Relaxed surfaces of Zr2Te3 (R-3)

Miller indices refer to the conventional cell with roughly a = 7.0 Å, c = 20.3 Å. A slab's termination, or an adsorbate's site, needn't be the most stable one. Unless it was free, the lattice is the bulk crystal's, which may come from another functional.

A (2-1-13) slab with C added as an adsorbate (CTe18Zr12), relaxed in RPBE with the first 19 atoms held:
31
Lattice="7.9848 0 0 3.1217 11.8243 0 0 0 23.1228" pbc="T T F"
Te 3.077 5.455 5.339
Te 2.552 1.476 6.124
Te 4.516 9.379 6.108
Te 8.709 10.312 6.572
Te 6.511 2.561 6.704
Zr 9.02 4.015 6.73
Zr 2.052 7.664 6.718
Zr 0.089 0.132 6.838
Te 7.45 6.454 6.854
Zr 6.177 11.009 7.85
Te 1.72 3.693 9.39
Te 2.788 7.779 9.41
Te 3.753 11.644 9.513
Zr 9.087 10.249 9.606
Zr 7.114 2.338 9.663
Zr 8.263 6.251 9.721
Te 5.612 4.856 9.814
Te 4.523 0.983 9.937
Te 6.577 8.721 9.917
Zr 3.1 5.519 11.384
Zr 4.005 11.637 12.322
C 6.096 11.055 12.355
Zr 6.032 4.723 12.539
Zr 4.683 0.59 12.702
Te 8.542 6.279 12.734
Zr 6.921 9.026 12.663
Te 9.617 10.045 12.715
Te 7.432 2.222 12.76
Te 3.549 3.287 13.249
Te 4.654 7.208 13.279
Te 5.928 11.101 14.631
